Relaxed structures from a DFT study of H2S adsorbed on bare rutile SnO2(110)

They can include metastable forms and reference structures, such as a clean host or a free molecule. Learned potentials proposed many of the starting structures, and made any amorphous part.

A slab (H2O96SSn48), relaxed in r2SCAN+rVV10 with the first 72 atoms held:
147
Lattice="11.7086 0 0 4.0184 10.9974 0 0 0 30" pbc="T T F"
O 7.163 0.916 5
O 9.784 2.749 5
O 12.405 4.582 5
O 3.318 6.415 5
O 5.939 8.248 5
O 8.56 10.081 5
Sn 5.852 0 6.164
Sn 8.473 1.833 6.164
Sn 11.095 3.666 6.164
Sn 13.716 5.498 6.164
Sn 4.628 7.331 6.164
Sn 7.25 9.164 6.164
O 9.682 0.104 6.285
O 4.644 1.728 6.286
O 12.303 1.937 6.285
O 7.265 3.561 6.286
O 3.216 3.77 6.285
O 9.886 5.394 6.286
O 5.837 5.603 6.285
O 12.507 7.226 6.286
O 8.458 7.436 6.285
O 3.42 9.059 6.286
O 11.079 9.269 6.285
O 6.041 10.892 6.286
Sn 11.706 0 6.57
Sn 2.619 1.833 6.57
Sn 5.24 3.666 6.57
Sn 7.861 5.498 6.57
Sn 10.482 7.331 6.57
Sn 13.104 9.164 6.57
O 7.163 0.916 7.616
O 9.784 2.749 7.616
O 12.405 4.582 7.616
O 3.318 6.415 7.616
O 5.939 8.248 7.616
O 8.56 10.08 7.616
O 11.706 0 8.556
O 2.619 1.833 8.556
O 5.24 3.666 8.556
O 7.861 5.499 8.556
O 10.482 7.332 8.556
O 13.103 9.165 8.556
Sn 7.163 0.916 9.634
Sn 9.784 2.749 9.634
Sn 12.405 4.582 9.634
Sn 3.317 6.415 9.634
Sn 5.939 8.248 9.634
Sn 8.56 10.081 9.634
O 9.226 0.756 9.745
O 5.099 1.077 9.744
O 11.848 2.589 9.745
O 7.72 2.91 9.744
O 2.76 4.421 9.745
O 10.341 4.743 9.744
O 5.381 6.254 9.745
O 12.962 6.576 9.744
O 8.002 8.087 9.745
O 3.875 8.409 9.744
O 10.623 9.92 9.745
O 6.496 10.242 9.744
Sn 1.308 0.916 9.898
Sn 3.929 2.749 9.898
Sn 6.551 4.582 9.898
Sn 9.172 6.415 9.898
Sn 11.793 8.248 9.898
Sn 14.414 10.081 9.898
O 11.706 0 11.166
O 2.619 1.833 11.166
O 5.24 3.666 11.166
O 7.861 5.498 11.166
O 10.482 7.331 11.166
O 13.104 9.164 11.166
O 7.197 0.925 11.724
O 12.385 4.554 11.725
O 3.316 6.424 11.713
O 5.934 8.255 11.719
O 8.552 10.085 11.712
O 9.79 2.738 11.752
Sn 5.86 0.004 12.959
Sn 13.708 5.494 12.96
Sn 4.628 7.329 12.985
Sn 7.252 9.163 12.985
O 4.688 1.674 13.115
Sn 8.492 1.847 13.061
Sn 11.075 3.651 13.057
O 3.179 3.829 13.124
O 5.795 5.662 13.133
O 12.543 7.168 13.114
O 8.419 7.496 13.133
O 11.036 9.32 13.125
O 9.655 0.151 13.185
Sn 2.631 1.836 13.224
O 12.27 1.978 13.183
O 7.3 3.511 13.153
Sn 5.241 3.667 13.249
O 9.92 5.341 13.153
Sn 10.482 7.328 13.249
O 3.461 9.006 13.152
Sn 13.096 9.156 13.226
O 6.077 10.835 13.153
Sn 4.019 10.993 13.247
Sn 7.861 5.499 13.251
O 7.137 0.891 14.31
O 12.427 4.606 14.312
O 3.312 6.422 14.323
O 5.938 8.249 14.327
O 8.556 10.088 14.322
O 9.784 2.754 14.439
O 2.694 1.82 15.233
O 13.091 9.09 15.236
O 5.212 3.689 15.266
O 7.836 5.544 15.265
O 10.478 7.35 15.268
O 4.051 10.944 15.306
Sn 7.151 0.902 16.289
Sn 12.426 4.584 16.289
Sn 3.321 6.423 16.307
Sn 5.95 8.234 16.306
Sn 8.552 10.083 16.306
O 11.884 2.638 16.448
O 9.163 0.734 16.469
O 7.694 2.828 16.464
Sn 9.776 2.755 16.547
Sn 1.363 0.966 16.593
O 5.125 1.012 16.611
O 2.737 4.482 16.596
O 10.436 4.73 16.555
O 5.337 6.315 16.615
O 13.015 6.527 16.613
O 7.962 8.153 16.616
O 3.923 8.383 16.615
O 10.575 9.963 16.593
Sn 14.352 10.046 16.598
O 6.505 10.19 16.611
Sn 3.951 2.762 16.729
Sn 6.563 4.562 16.705
Sn 9.186 6.404 16.705
Sn 11.777 8.233 16.732
O 11.693 0.03 17.886
O 2.609 1.824 17.86
O 5.245 3.681 17.896
O 7.888 5.465 17.867
O 10.465 7.338 17.899
O 13.122 9.165 17.864
H 11.275 0.661 18.513
S 9.794 2.407 18.98
H 10.373 3.583 19.281

A slab (H2O96SSn48), relaxed in r2SCAN+rVV10 with the first 72 atoms held:
147
Lattice="11.7086 0 0 4.0184 10.9974 0 0 0 30" pbc="T T F"
O 7.163 0.916 5
O 9.784 2.749 5
O 12.405 4.582 5
O 3.318 6.415 5
O 5.939 8.248 5
O 8.56 10.081 5
Sn 5.852 0 6.164
Sn 8.473 1.833 6.164
Sn 11.095 3.666 6.164
Sn 13.716 5.498 6.164
Sn 4.628 7.331 6.164
Sn 7.25 9.164 6.164
O 9.682 0.104 6.285
O 4.644 1.728 6.286
O 12.303 1.937 6.285
O 7.265 3.561 6.286
O 3.216 3.77 6.285
O 9.886 5.394 6.286
O 5.837 5.603 6.285
O 12.507 7.226 6.286
O 8.458 7.436 6.285
O 3.42 9.059 6.286
O 11.079 9.269 6.285
O 6.041 10.892 6.286
Sn 11.706 0 6.57
Sn 2.619 1.833 6.57
Sn 5.24 3.666 6.57
Sn 7.861 5.498 6.57
Sn 10.482 7.331 6.57
Sn 13.104 9.164 6.57
O 7.163 0.916 7.616
O 9.784 2.749 7.616
O 12.405 4.582 7.616
O 3.318 6.415 7.616
O 5.939 8.248 7.616
O 8.56 10.08 7.616
O 11.706 0 8.556
O 2.619 1.833 8.556
O 5.24 3.666 8.556
O 7.861 5.499 8.556
O 10.482 7.332 8.556
O 13.103 9.165 8.556
Sn 7.163 0.916 9.634
Sn 9.784 2.749 9.634
Sn 12.405 4.582 9.634
Sn 3.317 6.415 9.634
Sn 5.939 8.248 9.634
Sn 8.56 10.081 9.634
O 9.226 0.756 9.745
O 5.099 1.077 9.744
O 11.848 2.589 9.745
O 7.72 2.91 9.744
O 2.76 4.421 9.745
O 10.341 4.743 9.744
O 5.381 6.254 9.745
O 12.962 6.576 9.744
O 8.002 8.087 9.745
O 3.875 8.409 9.744
O 10.623 9.92 9.745
O 6.496 10.242 9.744
Sn 1.308 0.916 9.898
Sn 3.929 2.749 9.898
Sn 6.551 4.582 9.898
Sn 9.172 6.415 9.898
Sn 11.793 8.248 9.898
Sn 14.414 10.081 9.898
O 11.706 0 11.166
O 2.619 1.833 11.166
O 5.24 3.666 11.166
O 7.861 5.498 11.166
O 10.482 7.331 11.166
O 13.104 9.164 11.166
O 7.17 0.912 11.713
O 9.789 2.743 11.719
O 12.406 4.574 11.713
O 3.337 6.445 11.724
O 8.526 10.072 11.725
O 5.93 8.258 11.752
Sn 8.471 1.833 12.985
Sn 11.094 3.669 12.985
Sn 2.013 5.505 12.959
Sn 9.863 10.992 12.96
O 4.686 1.673 13.123
O 7.305 3.502 13.132
O 3.18 3.831 13.115
O 9.928 5.337 13.133
O 12.54 7.169 13.125
Sn 4.648 7.344 13.061
Sn 7.229 9.152 13.057
O 11.036 9.323 13.114
Sn 11.704 0.004 13.247
O 9.645 0.162 13.153
Sn 2.626 1.843 13.224
O 12.261 1.991 13.153
Sn 5.242 3.666 13.249
O 5.802 5.654 13.154
Sn 10.479 7.332 13.249
O 8.42 7.486 13.153
O 3.454 9.019 13.185
Sn 13.093 9.16 13.226
O 6.068 10.848 13.183
Sn 7.862 5.498 13.251
O 7.167 0.909 14.323
O 9.785 2.748 14.327
O 12.41 4.577 14.322
O 3.285 6.4 14.311
O 8.59 10.093 14.312
O 5.944 8.247 14.439
O 2.633 1.907 15.233
O 13.03 9.178 15.236
O 11.668 0.051 15.306
O 5.253 3.631 15.266
O 7.896 5.458 15.265
O 10.498 7.321 15.268
Sn 7.171 0.917 16.307
Sn 9.775 2.764 16.306
Sn 12.404 4.574 16.306
Sn 3.3 6.409 16.29
Sn 8.569 10.1 16.289
O 6.555 10.258 16.448
O 5.296 6.257 16.459
Sn 5.942 8.238 16.547
O 3.833 8.356 16.47
O 9.219 0.809 16.614
Sn 1.374 0.951 16.593
O 5.148 1.034 16.597
O 11.803 2.615 16.61
O 7.762 2.847 16.616
O 2.708 4.468 16.611
O 10.389 4.682 16.618
O 12.987 6.516 16.593
O 8.024 8.18 16.555
O 10.596 9.986 16.613
Sn 14.36 10.034 16.598
Sn 3.949 2.765 16.73
Sn 6.536 4.6 16.705
Sn 9.166 6.432 16.705
Sn 11.774 8.237 16.732
O 2.607 1.827 17.86
O 5.257 3.666 17.896
O 7.838 5.536 17.867
O 10.483 7.313 17.9
O 13.11 9.182 17.864
O 4.039 10.975 17.886
H 4.487 10.372 18.518
S 5.619 8.368 18.979
H 6.924 8.474 19.283
